Relaxed surfaces of ZrLa4N5 (C2/m)

Miller indices refer to the conventional cell with roughly a = 12.1 Å, b = 3.6 Å, c = 8.9 Å, beta = 119.5°. A slab's termination, or an adsorbate's site, needn't be the most stable one. Unless it was free, the lattice is the bulk crystal's, which may come from another functional.

A (31-2) slab (16 La, 20 N and 4 Zr atoms), relaxed in r2SCAN with the first 20 atoms held:
40
Lattice="8.1138 0 0 0.0056 8.1554 0 0 0 23.7104" pbc="T T F"
N 7.983 8.137 10.387
N 4.978 1.351 10.534
La 7.356 2.384 10.548
La 2.516 0.778 10.583
N 1.673 3.288 10.572
La 4.104 4.192 10.595
N 6.482 5.224 10.61
La 0.83 5.798 10.56
Zr 5.733 7.365 10.572
N 3.482 6.593 10.756
N 5.596 7.348 12.954
N 2.591 0.561 13.101
La 4.969 1.594 13.115
N 7.4 2.498 13.139
La 6.557 5.008 13.127
Zr 3.346 6.576 13.139
La 1.717 3.402 13.162
N 4.095 4.435 13.177
La 0.135 8.143 13.15
N 1.095 5.804 13.323
La 5.04 1.558 8.01
La 1.639 3.103 7.995
La 6.487 5.107 8.037
La 3.109 6.546 7.966
N 2.128 0.706 8.12
N 7.388 2.089 8.09
N 4.042 4.138 8.125
N 0.724 6.042 8.111
Zr 0 0.003 8.317
N 5.874 7.4 8.306
Zr 0.959 5.782 15.394
N 3.204 6.541 15.404
N 5.031 1.648 15.586
N 1.685 3.697 15.62
N 6.945 5.08 15.591
N 0.24 7.899 15.6
La 2.586 0.679 15.673
La 7.434 2.682 15.715
La 4.033 4.228 15.7
La 5.97 7.395 15.744

A (100) slab (12 La, 15 N and 3 Zr atoms), relaxed in r2SCAN:
30
Lattice="3.5931 0 0 0 8.9885 0 0 0 32.3366" pbc="T T F"
La 0 6.151 8.176
N 1.797 4.879 9.011
La 0 2.985 9.863
N 0 6.975 10.202
N 1.797 1.686 10.928
Zr 1.797 5.882 11.059
La 0 8.835 11.608
N 0 4.509 11.829
N 1.797 7.294 12.735
La 1.797 2.943 13.082
La 0 5.92 14.1
N 0 1.665 14.335
La 1.797 0.025 15.089
N 1.797 4.279 15.276
Zr 0 2.948 16.168
N 0 7.442 16.168
N 1.797 1.616 17.061
La 1.797 5.871 17.247
N 0 4.231 18.002
La 0 8.964 18.237
La 1.797 2.953 19.255
N 1.797 7.59 19.602
N 0 1.387 20.507
La 0 6.049 20.729
Zr 1.797 0.014 21.277
N 1.797 4.21 21.408
N 0 7.91 22.135
La 0 2.911 22.473
N 1.797 1.017 23.325
La 0 8.733 24.16

A (101) slab (16 La, 20 N and 4 Zr atoms), relaxed in r2SCAN:
40
Lattice="3.5931 0 0 0 18.3445 0 0 0 23.9888" pbc="T T F"
La 1.797 1.865 8.077
La 1.797 5.547 8.069
La 1.797 9.306 8.091
La 1.797 16.487 8.106
N 0 18.312 8.225
N 0 3.787 8.305
N 0 11.172 8.304
N 0 14.276 8.295
N 0 7.438 8.415
Zr 1.797 12.838 8.452
Zr 0 7.379 10.431
N 1.797 1.944 10.497
N 1.797 5.84 10.523
N 1.797 8.945 10.536
N 1.797 12.793 10.483
N 1.797 16.525 10.49
La 0 0.084 10.671
La 0 3.706 10.708
La 0 10.93 10.73
La 0 14.703 10.696
La 1.797 5.532 13.28
La 1.797 9.153 13.318
La 1.797 12.879 13.293
La 1.797 16.652 13.259
N 0 0.293 13.453
N 0 3.398 13.466
N 0 7.294 13.492
N 0 11.057 13.499
N 0 14.789 13.506
Zr 1.797 1.858 13.558
Zr 0 14.744 15.537
N 1.797 1.799 15.574
N 1.797 5.451 15.684
N 1.797 13.306 15.694
N 1.797 16.41 15.685
N 1.797 9.27 15.764
La 0 3.69 15.92
La 0 7.372 15.912
La 0 11.095 15.883
La 0 18.276 15.898

A (31-3) slab (40 La, 50 N and 10 Zr atoms), relaxed in r2SCAN:
100
Lattice="9.6089 0 0 -4.0403 15.7165 0 0 0 26.888" pbc="T T F"
N 7.474 0.924 8.106
La 6.67 6.666 8.121
La 4.532 14.645 8.064
La 8.926 2.616 8.316
La -2.585 10.62 8.461
N 7.908 4.832 8.606
N 5.951 12.6 8.646
N -1.248 7.814 9.073
N -3.249 15.689 9.076
N 1.196 4.043 9.343
N -0.862 11.829 9.306
La 2.729 1.416 9.364
Zr -0.002 5.902 9.442
La 0.715 9.271 9.364
Zr -2.087 13.808 9.446
La 3.33 5.07 9.773
N 1.793 7.166 9.789
La 1.276 12.933 9.772
N -0.232 14.982 9.755
La 6.271 0.82 10.077
N 4.647 2.956 10.234
N 2.685 10.706 10.222
La 4.187 8.679 10.301
N 5.796 6.632 10.382
N 3.737 14.472 10.446
La 6.836 4.293 10.737
La 4.79 12.182 10.743
N 6.312 9.861 11.002
N 8.319 1.996 11.094
Zr 9.571 0.109 11.218
Zr -2.049 7.976 11.207
N -0.667 5.793 11.397
N -2.719 13.7 11.407
N 1.867 1.244 11.661
La 0.671 3.449 11.672
N -0.168 9.137 11.669
La -1.358 11.33 11.727
N 0.852 12.846 12.1
N 2.882 4.991 12.19
La 1.436 7.093 12.177
La -0.591 14.961 12.173
La 4.225 2.732 12.537
La 2.174 10.627 12.564
N 3.782 8.558 12.718
N 5.811 0.689 12.847
La 2.911 14.211 12.95
La 4.954 6.312 12.971
Zr 7.593 1.946 13.444
N 6.898 7.868 13.416
Zr 5.573 9.805 13.444
N 4.879 15.714 13.424
N 6.267 3.895 13.464
N 4.248 11.741 13.472
La -1.373 5.398 13.938
La -3.416 13.297 13.917
N -0.233 3.204 14.041
N -2.244 11.051 14.17
La -0.637 8.983 14.324
La 1.353 1.161 14.351
La 2.129 4.648 14.715
La 0.102 12.516 14.711
N -1.344 14.618 14.698
N 0.686 6.763 14.788
La 4.907 0.443 15.216
N 3.711 2.648 15.227
La 2.896 8.279 15.161
N 1.706 10.472 15.219
N 4.257 5.909 15.481
N 2.205 13.816 15.491
Zr 5.616 3.784 15.67
Zr 3.587 11.634 15.681
N 6.868 1.896 15.794
N 4.835 9.748 15.886
La 6.357 7.427 16.145
La 4.311 15.316 16.151
N 7.41 5.137 16.442
N 5.35 12.977 16.506
La -2.649 10.93 16.587
N 0.931 0.937 16.654
N -1.147 8.903 16.666
La -0.693 3.073 16.811
N 1.77 4.627 17.133
La 0.262 6.677 17.116
N -0.256 12.444 17.099
La -1.792 14.539 17.115
Zr 3.625 5.801 17.442
Zr 1.539 13.707 17.446
La 2.85 2.476 17.524
La 0.823 10.339 17.524
N 0.342 15.566 17.545
N 2.4 7.78 17.582
N 4.787 3.92 17.812
N 2.786 11.795 17.815
N 5.196 7.01 18.242
N 3.238 14.777 18.282
La 4.123 8.989 18.426
La 6.261 1.277 18.572
N 7.713 2.968 18.782
La 6.615 4.964 18.824
La 4.476 12.943 18.767

A (11-1) slab (32 La, 40 N and 8 Zr atoms), relaxed in r2SCAN:
80
Lattice="6.3255 0 0 -2.0266 16.1843 0 0 0 28.914" pbc="T T F"
La 0.259 14.992 7.706
La 1.653 7.095 8.092
N 1.389 13.145 8.19
La 0.919 3.067 8.722
La -0.022 11.303 8.682
N 1.699 0.902 8.82
N 0.685 8.973 8.772
N -1.29 14.289 9.226
N -0.028 6.169 9.312
Zr -1.013 8.151 9.841
La 3.053 13.024 9.783
Zr 0.036 0.051 9.925
N 5.499 2.114 9.89
N 4.432 10.154 9.904
La 4.291 4.868 10.042
N 3.268 7.107 10.061
La 3.283 1.244 10.685
La 2.259 9.398 10.725
N 2.095 3.636 10.801
N 2.458 15.253 10.765
N 1.003 11.616 10.949
La 0.064 13.994 11.347
La 1.103 5.94 11.462
N 0.885 0.08 11.8
N -0.247 8.174 11.793
La 0.024 2.541 12.206
La -1.013 10.63 12.154
N 5.204 5.072 12.367
N 4.256 13.23 12.551
Zr 3.231 15.196 12.837
Zr 4.31 7.196 13.001
N 3.321 9.185 13.128
N 4.303 1.251 13.164
La 3.254 3.784 13.43
La 2.231 11.939 13.434
N 1.446 14.255 13.803
N 2.464 6.164 13.931
La 2.193 0.266 14.086
La 1.147 8.385 14.096
N 0.12 10.748 14.437
N 1.117 2.66 14.477
La 0.09 5.023 14.818
La -0.956 13.141 14.828
N 5.099 7.244 14.983
N 4.09 15.337 15.111
La 5.332 1.469 15.48
La 4.309 9.624 15.484
N 3.26 12.157 15.75
N 4.242 4.223 15.786
Zr 3.253 6.212 15.913
Zr 2.306 14.396 16.077
N 3.307 0.178 16.363
N 2.358 8.336 16.547
La 1.214 10.867 16.708
La 2.251 2.778 16.76
N 1.484 5.234 17.121
N 0.352 13.328 17.115
La 0.134 7.468 17.452
La -0.853 15.598 17.567
N 0.235 1.791 17.965
N -0.857 9.772 18.113
N 3.078 14.339 18.149
La 5.304 4.01 18.189
La 4.28 12.163 18.229
N 4.295 6.301 18.853
La 3.272 8.539 18.872
N 3.131 3.253 19.01
N 2.064 11.294 19.024
Zr 1.201 13.357 18.989
La 4.51 0.384 19.132
Zr 2.251 5.257 19.073
N 1.266 7.239 19.602
N 0.501 15.303 19.688
N 0.553 4.434 20.142
N -0.462 12.506 20.094
La 1.26 2.105 20.232
La 0.318 10.341 20.192
N 6.174 0.263 20.724
La -0.416 6.313 20.822
La -1.048 14.6 21.208

A (310) slab (20 La, 25 N and 5 Zr atoms), relaxed in r2SCAN:
50
Lattice="8.1138 0 0 3.3459 8.3425 0 0 0 29.6218" pbc="T T F"
La 4.694 4.243 7.984
N 2.636 3.521 8.705
La 8.504 2.966 8.931
N 5.416 2.619 9.504
N 4.709 5.709 9.706
Zr 3.375 2.145 10.218
La 2.44 5.439 10.333
N 1.173 1.496 10.464
La 6.461 0.783 10.842
N 8.358 4.316 10.858
N 4.109 0.364 11.288
La 5.934 4.283 11.293
La 5.105 7.779 11.441
N 3.223 3.483 11.794
N 10.684 7.14 12.179
Zr 8.992 2.857 12.412
N 6.818 2.325 12.847
La 8.279 6.387 12.806
La 4.178 1.647 13.424
N 5.959 5.521 13.51
N 1.678 1.126 13.644
La 3.485 5.089 13.829
N 8.926 4.296 14.149
La 7.489 0.323 14.286
Zr 6.68 3.829 14.811
N 8.353 8 14.811
La 5.872 7.335 15.336
N 4.435 3.361 15.473
La 1.762 2.569 15.793
N 3.569 6.532 15.978
N 7.402 2.137 16.112
La 9.183 6.011 16.197
La 5.082 1.27 16.816
N 6.543 5.333 16.775
Zr 4.369 4.801 17.21
N 2.677 0.518 17.442
N 2.024 4.175 17.828
La 3.488 8.222 18.181
La 7.427 3.375 18.329
N 9.252 7.294 18.334
N 5.003 3.342 18.764
La 6.9 6.875 18.78
N 4.074 6.162 19.158
La 2.807 2.219 19.289
Zr 9.986 5.513 19.404
N 8.652 1.949 19.916
N 7.945 5.038 20.118
La 4.857 4.692 20.691
N 2.611 4.136 20.917
La 8.667 3.415 21.637

A (110) slab (12 La, 15 N and 3 Zr atoms), relaxed in r2SCAN:
30
Lattice="6.3255 0 0 -2.0338 7.8977 0 0 0 26.4885" pbc="T T F"
La -0.171 2.903 7.899
N 0.791 1.047 8.887
La -0.109 6.84 9.18
N 4.525 2.361 9.34
N 0.68 4.357 9.499
Zr 5.442 0.641 10.223
La 2.351 2.309 10.316
N 4.398 6.515 10.577
N 3.417 0.054 11.179
La -1.019 3.977 11.183
La 2.249 5.72 11.79
N -0.222 1.572 11.941
N 3.332 3.147 12.644
La -0.902 7.349 12.7
Zr 4.285 1.109 13.244
N 0.105 5.058 13.244
La 1.112 2.767 13.789
N 3.203 6.969 13.845
N 2.465 0.646 14.547
La 4.286 4.396 14.698
N 5.152 2.164 15.309
La 1.228 6.139 15.305
N 2.137 3.601 15.911
La 4.184 7.807 16.172
Zr 3.127 1.577 16.265
N -0.47 5.759 16.989
N 2.011 7.755 17.148
La 0.319 3.276 17.309
N 1.452 1.171 17.601
La 0.381 7.213 18.59

A (11-2) slab (16 La, 20 N and 4 Zr atoms), relaxed in r2SCAN:
40
Lattice="6.3255 0 0 0.0072 9.6089 0 0 0 27.3312" pbc="T T F"
La 1.522 7.141 7.825
N 6.168 5.977 8.706
La 4.169 4.461 8.921
N 0.67 8.707 9.134
N 3.204 6.509 9.641
N 2.189 3.079 9.688
La 0.204 1.342 9.84
Zr 5.29 7.606 9.867
La 1.025 4.909 10.602
N 4.446 9.452 10.714
N 5.146 3.828 11.067
La 2.247 8.332 11.123
La 3.319 2.178 11.539
N 6.057 6.928 11.711
N 1.021 0.89 11.997
Zr 4.285 5.565 12.514
La 5.367 9.021 12.891
N 2.459 4.269 13.006
N 3.297 7.364 13.257
La 0.109 2.878 13.368
La 1.128 6.267 13.963
N 4.266 1.781 14.074
N 5.104 4.876 14.325
La 2.196 0.124 14.441
Zr 3.278 3.579 14.817
N 0.216 8.255 15.335
N 1.506 2.217 15.62
La 4.244 6.967 15.792
La 5.316 0.813 16.209
N 2.417 5.317 16.264
N 3.124 9.302 16.617
La 0.212 4.235 16.729
Zr 2.273 1.539 17.464
La 1.033 7.803 17.492
N 5.374 6.066 17.643
N 4.359 2.636 17.69
N 0.567 0.438 18.197
La 3.394 4.684 18.41
N 1.395 3.168 18.625
La 6.041 2.004 19.506
